Relaxed structures: P63mc CdBr2(0001) [4H polytype] on P63mc InN(10-10)

3 cells of CdBr2(0001) on 2 of InN(10-10), with [01-10] along [1-21-3]; the film is strained by +2.5% and −4.4% in the plane and +1.6% along its normal. The learned potential PET-MAD placed the film on the substrate, for up to three pairs of terminations. DFT then relaxed up to 6 Å on each side of the interface, with the rest of the substrate held and the rest of the film rigid, and the same atoms of each slab alone.

The interface (24 Br, 12 Cd, 32 In and 32 N atoms), relaxed in r2SCAN+rVV10:
100
Lattice="3.5404 5.723 0 -3.5404 5.723 0 0 0 60.48" pbc="T T F"
N -1.771 3.538 6.531
N 1.769 3.538 6.531
In -1.772 5.551 6.819
In 1.768 5.551 6.819
N -0.002 0.724 7.545
In 0 2.881 7.461
N -0.002 6.447 7.545
In 0 8.604 7.461
N -0.001 3.559 9.579
In -0.001 5.714 9.647
N -0.001 9.282 9.579
In -0.001 11.437 9.647
In -1.771 2.888 10.596
In 1.77 2.888 10.596
N -1.772 6.438 10.607
N 1.769 6.438 10.607
N -1.77 3.566 12.652
N 1.77 3.566 12.652
In -1.77 5.734 12.652
In 1.77 5.734 12.652
N 0 0.705 13.674
In 0 2.872 13.674
N 0 6.428 13.674
In 0 8.595 13.674
In 0 0.011 15.717
N 0 3.566 15.717
In 0 5.734 15.717
N 0 9.289 15.717
In -1.77 2.872 16.74
In 1.77 2.872 16.74
N -1.77 6.428 16.74
N 1.77 6.428 16.74
N -1.77 3.566 18.784
N 1.77 3.566 18.784
In -1.77 5.734 18.784
In 1.77 5.734 18.784
N 0 0.705 19.806
In 0 2.872 19.806
N 0 6.428 19.806
In 0 8.595 19.806
In 0 0.011 21.85
N 0 3.566 21.85
In 0 5.734 21.85
N 0 9.289 21.85
In -1.77 2.872 22.872
In 1.77 2.872 22.872
N -1.77 6.428 22.872
N 1.77 6.428 22.872
N -1.772 3.577 24.915
N 1.772 3.577 24.915
In -1.77 5.749 24.927
In 1.77 5.749 24.928
N 0.001 0.699 25.938
In 0 2.857 25.885
N 0 6.425 25.939
In 0 8.581 25.893
In 0.002 0.024 28.05
N -0.001 3.593 27.962
N 0.001 9.31 27.986
In -0.001 5.751 28.05
In -1.778 8.438 28.743
In 1.778 8.434 28.742
N -1.772 6.406 28.994
N 1.773 6.401 28.99
Br -0.041 2.981 31.689
Br -0.038 10.54 31.723
Br -0.026 6.793 31.786
Cd -2.357 6.755 33.248
Cd 1.183 4.876 33.312
Cd 1.116 8.68 33.4
Br -1.169 4.861 34.898
Br 2.42 6.771 34.886
Br -1.237 8.676 34.921
Br 0.107 2.937 38.048
Br 0.107 6.752 38.048
Br 0.107 10.568 38.048
Cd -1.086 4.844 39.642
Cd 2.455 6.752 39.642
Cd -1.086 8.659 39.642
Br 1.27 4.844 41.235
Br -2.27 6.751 41.235
Br 1.27 8.659 41.235
Br 0.065 2.936 44.46
Br 0.065 6.751 44.46
Br 0.065 10.566 44.46
Cd 1.255 4.844 46.054
Cd -2.285 6.751 46.054
Cd 1.255 8.659 46.054
Br -1.1 4.846 47.646
Br 2.44 6.753 47.646
Br -1.1 8.661 47.646
Br 0.196 2.94 50.799
Br 0.196 6.755 50.799
Br 0.196 10.57 50.799
Cd -1 4.847 52.38
Cd 2.54 6.755 52.38
Cd -1 8.663 52.38
Br 1.347 4.845 53.965
Br -2.193 6.753 53.965
Br 1.347 8.661 53.965

The strained slab of P63mc CdBr2(0001) [4H polytype] alone (24 Br and 12 Cd atoms), relaxed in r2SCAN+rVV10:
36
Lattice="3.5404 5.723 0 -3.5404 5.723 0 0 0 35.84" pbc="T T F"
Br -0.019 2.923 6.793
Br -0.019 6.738 6.793
Br -0.019 10.553 6.793
Cd 1.173 4.832 8.378
Cd -2.367 6.74 8.378
Cd 1.173 8.648 8.378
Br -1.174 4.832 9.958
Br 2.366 6.74 9.958
Br -1.174 8.648 9.958
Br 0.098 2.928 13.13
Br 0.098 6.744 13.13
Br 0.098 10.559 13.13
Cd -1.095 4.835 14.724
Cd 2.446 6.743 14.724
Cd -1.095 8.651 14.724
Br 1.261 4.835 16.317
Br -2.279 6.743 16.317
Br 1.261 8.65 16.317
Br 0.056 2.927 19.542
Br 0.056 6.742 19.542
Br 0.056 10.558 19.542
Cd 1.246 4.835 21.136
Cd -2.294 6.743 21.136
Cd 1.246 8.65 21.136
Br -1.109 4.837 22.729
Br 2.431 6.745 22.729
Br -1.109 8.652 22.729
Br 0.187 2.931 25.881
Br 0.187 6.747 25.881
Br 0.187 10.562 25.881
Cd -1.009 4.839 27.462
Cd 2.531 6.746 27.462
Cd -1.009 8.654 27.462
Br 1.339 4.837 29.047
Br -2.202 6.744 29.047
Br 1.339 8.652 29.047
